Relaxed structures: amorphous Sb29Ge23S24Se24

A learned potential made each cell by melting and quenching, and DFT then relaxed it at 0 K.

A cell of the glass, with its volume free (Ge22S23Sb28Se23), relaxed in r2SCAN+rVV10:
96
Lattice="13.865 0 0 0 13.865 0 0 0 13.865" pbc="T T T"
Sb 5.046 5.431 0.048
Se 10.768 2.654 0.336
Sb 9.719 13.55 0.252
S 10.63 6.213 0.372
Se 2.503 4.961 0.474
Sb 13.181 8.201 1.025
Sb 5.231 8.145 1.089
Ge 3.893 2.161 1.242
Se 11.786 12.376 1.341
Ge 7.879 8.34 1.849
Sb 1.503 9.831 1.82
S 1.816 1.024 1.868
S 5.175 0.41 2.067
Ge 7.036 1.568 2.052
Sb 0.09 2.803 2.39
Ge 8.79 4.739 2.449
Se 8.825 0.174 2.663
Se 11.549 8.317 3.076
S 8.33 10.208 3.052
Sb 1.707 7.329 3.341
S 4.651 11.071 3.291
S 10.985 4.505 3.439
S 8.207 6.723 3.443
Sb 4.354 4.151 3.738
Sb 4.569 7.167 3.741
Ge 11.587 12.915 3.748
Se 7.113 3.289 3.786
S 12.752 1.321 3.952
S 13.446 11.498 4.209
Se 1.447 3.964 4.319
Ge 6.597 10.759 4.336
Sb 3.097 12.507 4.681
Ge 10.747 2.539 4.936
Ge 12.602 9.527 4.864
S 3.842 1.051 4.999
Sb 11.88 5.893 5.323
Se 7.135 12.728 5.55
Ge 1.761 1.856 5.691
Sb 1.151 8.777 5.85
S 6.392 9.273 5.981
Sb 9.496 7.517 6.109
S 10.708 9.704 6.121
Ge 4.392 4.494 6.48
S 11.559 3.879 6.687
Ge 0.861 13.292 6.93
Se 3.59 11.584 7.03
S 4.032 6.649 7.163
Se 12.744 0.83 7.439
S 2.66 3.308 7.44
Se 6.485 3.73 7.377
S 0.413 6.997 7.473
Sb 6.175 11.254 7.479
Ge 4.07 1.441 8.039
Se 13.585 11.141 8.027
Sb 9.372 1.364 8.078
Se 9.818 12.653 8.29
Ge 2.338 6.766 8.634
Se 10.069 6.708 8.689
Ge 12.122 12.832 8.734
Ge 11.773 8.879 8.83
S 6.553 8.235 9.034
Se 2.094 0.144 9.118
Sb 6.863 0.352 9.094
S 3.063 8.819 9.395
Sb 5.726 2.906 9.765
Sb 12.688 3.286 10.021
Ge 8.56 8.149 9.966
Se 9.903 10.055 10.154
Ge 0.365 1.164 10.411
Se 4.009 11.581 10.539
Sb 2.44 5.008 10.647
Sb 10.309 1.836 10.798
Ge 5.046 8.615 10.896
Se 9.069 4.161 10.987
Se 13.137 8.433 11.037
Sb 1.57 10.293 10.983
Se 12.702 13.233 11.082
Se 4.839 5.93 11.253
S 7.314 13.753 11.459
Sb 11.02 5.879 11.79
Sb 6.942 11.332 11.804
Se 7.975 7.426 12.177
S 1.593 1.773 12.319
Sb 4.066 1.455 12.403
Ge 3.835 12.699 12.635
Sb 0.958 6.392 12.718
Sb 12.72 3.875 12.893
Sb 11.678 9.817 12.916
Sb 2.63 8.693 13.212
S 1.757 12.241 13.427
Ge 8.671 4.062 13.728
Se 8.731 11.127 13.656
Ge 0.448 0.261 13.844
S 7.17 2.224 13.812
Ge 9.6 8.221 13.83
S 5.446 11.649 13.758

A cell of the glass, with its volume free (Ge24S25Sb30Se25), relaxed in r2SCAN+rVV10:
104
Lattice="14.3896 0 0 0 14.3896 0 0 0 14.3896" pbc="T T T"
Sb 10.64 6.466 0.182
Sb 2.834 0.724 0.39
S 14.292 7.461 0.411
S 1.087 3.867 0.463
S 5.509 0.442 0.555
Sb 3.317 9.036 0.62
Se 2.911 12.546 0.802
Se 14.362 0.559 0.903
Ge 6.164 2.666 1.163
Ge 3.27 4.581 1.202
S 6.958 11.918 1.507
Ge 0.49 12.572 1.638
Sb 5.92 9.159 2.045
Se 11.97 2.785 2.169
Sb 9.69 14.133 2.438
Ge 5.846 13.678 2.493
Sb 11.708 5.297 2.595
Sb 0.008 6.463 2.648
S 9.765 9.968 2.637
S 12.062 12.811 2.583
Se 5.616 6.495 2.668
Sb 0.155 2.459 2.753
S 2.793 1.305 2.879
Sb 13.332 9.142 3.233
Ge 8.534 11.809 3.184
S 8.867 3.762 3.444
Ge 3.241 6.922 3.409
S 7.376 0.581 3.502
Ge 1.716 13.716 3.545
S 8.918 6.984 3.899
Sb 4.112 12.532 4.268
S 0.731 10.304 4.375
Ge 6.883 3.764 4.588
S 3.871 8.889 4.597
Ge 9.926 8.907 4.593
Ge 12.313 13.64 4.579
S 10.448 0.563 4.687
Ge 10.147 5.077 4.829
Se 14.274 0.608 4.901
Ge 6.806 6.447 4.873
Se 3.686 5.174 5.101
S 11.987 8.215 5.124
Sb 7.084 11.323 5.422
Ge 4.901 1.683 5.592
S 14.178 4.648 5.838
Ge 1.837 8.962 6.006
Sb 5.854 8.653 6.111
S 4.755 13.854 6.227
Sb 8.485 13.993 6.248
Se 2.421 2.07 6.325
Se 12.477 12.162 6.414
Ge 1.945 4.45 6.455
Se 9.047 9.914 6.522
S 7.926 3.146 6.794
S 2.484 10.967 7.048
Se 11.413 2.504 7.208
Ge 13.281 3.837 7.823
Sb 8.127 5.362 7.895
Sb 10.474 12.77 7.909
Sb 5.879 2.351 8.223
Se 5.553 5.383 8.341
Sb 13.918 7.389 8.388
Se 12.012 9.264 8.446
S 2.032 13.841 8.561
Ge 2.895 1.579 8.724
Se 1.989 5.153 8.747
S 12.24 5.616 8.705
Se 7.317 0.002 8.866
Ge 11.344 0.747 8.853
S 3.845 8.194 8.921
Ge 3.51 10.362 8.925
S 5.62 11.199 9.089
Ge 0.851 2.995 9.153
S 13.439 0.394 9.581
Ge 5.952 13.043 10.33
Sb 9.238 4.349 10.399
Ge 12.431 9.36 10.732
Ge 2.368 13.28 10.652
Se 14.308 7.915 10.942
Se 2.246 10.924 10.876
Sb 5.249 5.134 10.994
Sb 10.062 0.991 11.244
S 0.522 3.199 11.359
Sb 3.515 7.476 11.379
S 4.298 14.169 11.364
Sb 7.489 2.287 11.51
Sb 7.721 6.509 11.541
Sb 9.651 12.454 11.537
Ge 13.76 1.27 11.638
Se 13.044 11.426 11.723
Se 10.571 8.85 12.142
Se 7.191 12.62 12.326
Se 0.935 13.993 12.438
Sb 11.956 4.81 12.605
Sb 5.037 9.666 12.718
Sb 0.369 5.577 13.221
Sb 11.791 1.937 13.419
Se 4.617 3.458 13.785
Sb 11.907 10.402 13.85
Se 8.3 2.919 14.009
Se 7.143 8.733 14.143
Se 10.252 12.362 14.058
Se 3.788 6.607 14.187
Sb 7.836 5.634 14.282

A cell of the glass, with its volume free (Ge22S23Sb28Se23), relaxed in r2SCAN+rVV10:
96
Lattice="14.0391 0 0 0 14.0391 0 0 0 14.0391" pbc="T T T"
Se 13.623 5.881 0.018
S 11.856 9.136 0.148
Se 9.482 3.687 0.209
Ge 1.459 2.519 0.509
Se 3.599 6.101 0.531
S 11.842 0.955 0.748
Sb 10.978 11.354 0.881
Ge 0.844 10.833 1.282
Sb 8.367 7.329 1.377
Sb 5.795 8.578 1.433
Ge 10.026 1.848 1.637
Sb 6.311 11.319 1.798
S 2.356 12.362 1.897
S 1.29 8.756 2.015
S 13.147 12.008 1.997
Se 8.294 0.281 2.144
Sb 13.521 2.007 2.276
Sb 3.524 2.915 2.261
Sb 13.529 5.09 2.508
S 11.249 6.022 2.504
S 7.588 5.506 2.893
S 9.905 10.422 2.905
Sb 3.145 5.645 3.085
Ge 4.05 11.54 3.228
Se 10.422 2.639 3.853
S 4.603 13.574 4.032
Ge 5.404 8.473 4.057
Sb 11.156 12.121 4.296
Se 2.069 2.417 4.387
Sb 5.746 5.886 4.519
Sb 8.454 1.094 4.63
Se 6.236 2.552 4.652
Sb 10.409 5.841 4.832
Sb 3.037 9.595 4.796
Ge 2.755 0.244 5.035
S 1.184 12.693 5.019
Sb 12.647 9.855 5.281
Se 6.754 10.058 5.342
Se 12.531 0.746 5.926
S 12.63 5.539 5.931
Sb 10.161 8.559 5.973
S 9.418 12.303 6.062
S 2.687 5.539 6.377
Ge 5.541 1.81 6.793
Ge 4.802 10.052 6.78
Se 3.335 0.737 7.302
Se 9.793 3.346 7.273
Sb 0.279 13.346 7.266
S 5.208 7.948 7.627
Se 7.112 0.338 7.779
Ge 11.58 1.869 7.8
Sb 11.886 7.017 7.764
Ge 3.185 7.078 7.866
Sb 12.9 10.902 7.926
S 5.409 3.779 8.009
S 1.676 8.722 7.998
Ge 10.598 12.263 7.973
Ge 2.907 3.899 8.171
Se 13.744 2.933 8.455
Ge 10.139 5.204 8.822
Ge 4.705 11.482 8.985
S 7.983 5.949 9.178
Se 8.765 11.247 9.158
Se 10.718 0.254 9.297
Sb 5.343 0.012 9.644
Se 2.981 5.852 9.893
Se 2.417 11.719 9.894
Sb 0.501 0.873 10.025
Ge 6.648 4.243 10.003
Sb 13.467 4.978 10.2
S 5.781 9.922 10.244
Sb 2.171 9.166 10.399
S 8.1 2.631 10.513
S 10.389 8.148 10.743
Se 13.671 8.472 10.815
Se 11.054 4.425 10.883
Sb 3.033 2.49 11.012
Ge 9.919 10.296 10.977
Ge 7.997 7.778 11.198
Se 11.747 11.745 11.485
Ge 6.638 13.515 11.905
S 13.321 1.649 11.95
Sb 4.917 4.646 12.055
Ge 6.369 11.1 12.079
Ge 0.731 3.427 12.252
Ge 13.001 9.986 12.484
Se 8.769 0.195 12.743
Ge 8.062 2.483 12.77
Se 8.416 10.095 12.889
Sb 2.38 0.493 12.957
Se 7.8 6.196 13.098
S 0.891 10.985 13.075
S 5.969 2.854 13.481
Sb 4.355 11.198 13.751
Sb 1.575 7.56 13.884
Sb 4.982 14.027 13.96

A cell of the glass, with its volume free (Ge24S25Sb30Se25), relaxed in r2SCAN+rVV10:
104
Lattice="14.429 0 0 0 14.429 0 0 0 14.429" pbc="T T T"
S 9.146 8.73 0.097
Sb 0.869 9.894 0.131
Ge 12.438 6.85 0.306
Sb 12.527 2.796 0.599
Sb 10.979 0.379 1.02
S 12.548 10.558 1.02
Se 10.583 5.503 1.065
Se 8.882 12.003 1.108
Sb 0.874 14.422 1.105
Se 5.826 9.887 1.615
Sb 8.12 0.022 1.737
Ge 9.395 7.421 1.85
Sb 5.202 12.398 2.021
Ge 3.346 3.25 2.105
S 13.709 7.296 2.11
S 4.53 1.335 2.255
Ge 3.85 8.329 2.282
Sb 12.953 13.56 2.642
Ge 12.587 9.136 2.74
S 7.468 6.899 2.824
S 2.289 9.96 2.757
S 1.358 2.913 3.149
S 4.425 4.836 3.231
Se 7.704 2.675 3.317
Se 10.473 8.563 3.655
Ge 7.075 9.006 3.784
Ge 3.39 11.623 3.829
Sb 7.26 12.778 3.997
Ge 5.656 1.769 4.185
S 1.598 12.968 4.19
S 13.782 10.063 4.346
Ge 12.754 1.134 4.441
Sb 12.638 3.944 4.387
Se 4.819 8.043 4.692
S 10.285 4.373 4.87
Se 10.485 0.47 5.031
Ge 9.205 2.439 5.162
Ge 2.185 2.49 5.225
S 5.764 14.29 5.302
Sb 4.534 3.792 5.45
Se 1.499 6.144 5.45
Se 10.364 11.416 5.589
Ge 3.963 10.067 5.685
Ge 1.765 0.077 5.836
Ge 12.331 10.152 6.046
Se 13.894 0.376 6.463
Ge 0.922 4.101 6.626
S 2.014 9.642 6.719
S 13.138 4.082 6.791
S 8.025 2.248 7.035
S 5.545 10.591 7.125
Sb 11.565 7.876 7.2
Ge 2.072 7.501 7.288
Sb 9.031 9.333 7.402
S 8.069 13.087 7.594
Se 13.561 11.374 7.661
Sb 8.023 4.619 7.829
Sb 10.551 12.901 7.882
Ge 3.067 13.815 7.897
Se 4.06 6.622 8.28
Se 4.482 1.302 8.356
Ge 11.177 1.982 8.374
S 1.574 3.704 8.735
Ge 4.599 11.953 8.713
S 0.64 7.248 8.983
Se 10.238 4.36 9.22
Se 7.931 7.53 9.176
Sb 12.67 9.521 9.338
S 1.522 14.108 9.466
Sb 10.075 10.731 9.727
Sb 7.134 12.158 9.669
S 9.845 0.616 9.883
Se 13.088 1.781 10.004
Sb 2.285 5.7 9.988
Ge 5.666 8.639 9.952
S 3.334 10.684 10.087
Sb 3.025 1.427 10.542
Sb 7.872 3.56 10.486
Sb 6.715 0.36 10.689
S 5.089 3.34 11.196
Se 11.242 7.193 11.286
Sb 14.044 11.861 11.331
Ge 11.405 0.994 11.49
Sb 12.613 4.908 11.5
Se 5.313 6.559 11.457
Ge 8.824 7.987 11.521
Se 4.478 14.122 11.916
Ge 7.618 5.777 11.978
S 6.409 9.846 12.125
Se 14.169 9.38 12.216
Ge 4.104 11.129 12.261
Se 8.122 0.243 12.931
Sb 10.666 3.216 12.876
Sb 9.076 12.254 12.912
Se 3 8.824 13.007
Sb 11.871 13.196 13.016
S 13.885 5.678 13.519
Sb 11.511 9.074 13.475
Sb 1.517 12.472 13.468
Se 14.309 1.482 13.629
Sb 5.453 2.87 13.552
Sb 5.456 8.108 13.601
Se 7.074 4.875 14.142
Se 3.1 3.852 14.286

A cell of the glass, with its volume free (Ge22S23Sb28Se23), relaxed in r2SCAN+rVV10:
96
Lattice="13.9762 0 0 0 13.9762 0 0 0 13.9762" pbc="T T T"
Ge 8.404 2.796 0.585
Sb 8.537 8.571 0.563
Sb 0.229 8.052 0.726
Se 2.984 12.045 0.789
Se 8.022 11.119 1.04
Sb 4.434 6.327 1.058
Se 0.163 13.874 1.245
S 11.888 10.606 1.269
Se 3.257 8.629 1.403
S 7.884 0.595 1.48
Sb 5.341 13.316 1.518
Ge 10.132 12.026 1.568
S 10.568 2.518 1.856
Sb 3.532 1.566 2.013
Sb 0.625 3.31 2.321
Se 12.748 5.355 2.503
Sb 6.695 7.512 2.549
Sb 5.321 9.959 3.059
Sb 12.995 1.035 3.412
Ge 10.876 4.155 3.381
Se 8.821 5.328 3.421
Ge 9.026 1.139 3.464
Sb 3.325 5.195 3.536
Sb 5.375 3.075 3.572
S 10.391 8.856 3.744
Se 10.385 12.956 3.7
Sb 0.323 10.14 4.146
Ge 1.817 7.853 4.204
Se 7.397 10.755 4.71
Se 1.078 13.964 4.656
Sb 8.727 7.49 4.968
S 4.352 13.27 4.998
Sb 12.371 8.2 5.066
S 4.893 6.363 5.218
S 11.365 3.05 5.272
Sb 4.004 8.827 5.39
Sb 4.187 1.772 5.871
Ge 6.18 12.428 5.905
Se 7.906 0.052 6.008
S 0.917 10.893 6.454
Ge 12.586 4.625 6.649
Se 1.27 7.085 6.557
Se 0.608 3.06 6.697
Sb 8.537 3.662 6.685
S 11.991 0.217 6.842
Ge 0.221 0.651 6.764
Ge 4.449 4.674 6.819
Ge 6.758 9.383 6.945
Ge 6.627 1.784 6.968
Se 9.999 6.836 7.197
Sb 11.685 10.037 7.3
Ge 1.083 9.098 7.792
Se 6.664 5.193 7.959
Ge 9.266 9.123 8.02
Se 5.885 11.438 7.988
S 9.526 2.575 8.633
S 9.414 12.453 8.626
Se 1.489 13.853 8.557
Sb 11.868 12.597 8.714
Ge 11.504 3.687 8.843
Ge 3.272 5.684 8.81
Se 13.086 8.872 9.12
Se 2.752 9.836 9.326
Se 6.415 1.426 9.379
Sb 1.281 2.504 9.45
S 6.167 8.18 9.502
S 1.184 5.454 9.59
Ge 6.206 3.748 9.846
Ge 3.958 7.858 9.801
Se 12.783 2.185 10.254
S 4.09 4.171 10.351
S 10.882 5.263 10.401
Sb 9.804 8.611 10.663
Sb 8.992 12.607 11.081
Ge 7.273 9.222 11.207
S 6.854 11.433 11.288
S 7.184 4.836 11.509
Ge 1.128 7.099 11.572
S 10.572 10.759 11.566
Ge 9.368 4.329 11.774
S 3.501 7.344 11.916
Sb 2.964 13.014 12.333
Sb 1.992 1.778 12.361
Se 9.56 2.096 12.407
Sb 5.58 0.284 12.751
S 0.924 9.681 12.97
S 6.522 8.35 13.115
Ge 3.309 9.771 13.088
S 12.181 7.593 13.391
Sb 4.356 2.849 13.559
Sb 12.721 12.169 13.579
Ge 12.1 5.335 13.712
Se 9.574 5.6 13.756
Se 1.312 5.804 13.803
Sb 13.51 2.137 13.87
S 10.672 13.485 13.919

A cell of the glass, with its volume free (Ge24S25Sb30Se25), relaxed in r2SCAN+rVV10:
104
Lattice="14.3097 0 0 0 14.3097 0 0 0 14.3097" pbc="T T T"
S 13.117 9.833 0.021
Sb 8.527 9.086 0.193
Sb 11.418 14.214 0.436
Ge 7.133 5.273 0.501
S 2.797 13.475 0.632
S 9.322 11.411 0.704
Se 4.529 10.213 0.839
Se 6.16 3.129 0.861
Se 2.487 4.42 0.859
Se 11.414 6.823 1.072
Ge 13.283 12.622 1.414
Sb 1.897 6.961 1.711
Sb 0.771 1.451 1.936
Sb 13.552 5.49 2.023
Sb 6.472 8.119 2.049
S 7.83 0.008 2.208
Se 9.857 3.367 2.191
S 8.17 6.22 2.217
Sb 1.642 10.088 2.248
Sb 11.981 10.4 2.208
Sb 4.908 12.464 2.197
Ge 4.331 3.821 2.261
Ge 11.166 1.397 2.72
Ge 8.622 12.286 2.654
S 0.106 13.634 3.053
Se 13.192 2.604 3.335
S 4.996 5.506 3.542
Se 3.961 1.937 3.646
Se 6.984 10.888 3.656
S 13.902 10.101 3.822
Sb 2.79 11.883 4.138
S 10.358 12.416 4.092
Se 12.361 6.229 4.334
Ge 7.928 0.671 4.429
Sb 2.931 6.659 4.451
Se 7.46 2.995 4.61
Se 1.567 4.417 4.657
Ge 10.397 0.324 4.929
S 3.727 9.875 5.225
S 6.196 13.731 5.275
Ge 12.934 8.529 5.4
Se 8.25 5.986 5.55
Sb 5.164 3.085 5.745
S 9.842 9.479 5.707
Ge 8.165 11.123 6.077
Sb 13.385 14.273 6.23
Sb 14.061 5.348 6.254
Se 0.787 7.771 6.366
Se 2.638 0.773 6.489
Ge 8.645 7.974 6.782
S 6.758 9.208 6.84
Sb 1.426 12.791 7.24
Sb 5.422 0.589 7.287
Se 10.565 3.497 7.334
Ge 2.892 10.166 7.403
Ge 8.761 4.991 7.618
Sb 11.311 13.044 7.822
Sb 13.737 2.214 8.019
Se 8.127 0.341 8.13
S 4.771 11.553 8.074
Se 4.133 7.899 8.372
S 7.004 3.923 8.518
S 12.051 8.912 8.473
Se 2.171 5.074 8.562
Ge 1.884 1.463 8.727
Sb 13.267 11.086 8.692
Se 9.221 6.982 8.88
Sb 5.87 9.737 9.258
S 9.204 11.026 9.449
Ge 8.079 2.242 9.595
Ge 10.555 2.636 9.601
S 13.167 5.518 9.682
Sb 12.183 0.55 9.927
Ge 2.468 7.014 9.903
Ge 3.015 3.274 10.016
Ge 13.044 7.702 10.082
Ge 7.769 12.868 10.082
Sb 1.342 13.539 10.074
S 0.838 8.585 10.33
Sb 4.129 13.152 10.547
Sb 11.278 4.745 11.097
S 6.594 1.732 11.209
Se 12.945 11.427 11.21
S 4.045 10.802 11.449
Sb 5.209 3.763 11.553
Sb 10.302 11.261 11.634
Se 9.57 13.764 11.582
S 11.542 8.055 11.736
Se 1.521 2.905 11.815
S 3.324 6.642 11.887
S 7.25 9.775 12.508
Se 8.695 5.008 13.046
Ge 3.956 14.268 13.04
Ge 1.826 8.054 13.095
Ge 5.544 11.056 13.123
S 0.1 6.446 13.155
Ge 3.516 2.52 13.343
Sb 12.404 3.632 13.545
Se 6.177 13.292 13.509
Sb 13.709 1.078 13.566
Ge 12.673 7.732 13.651
Sb 9.671 2.747 13.998
Se 5.524 6.89 14.243
Sb 1.047 11.719 14.201
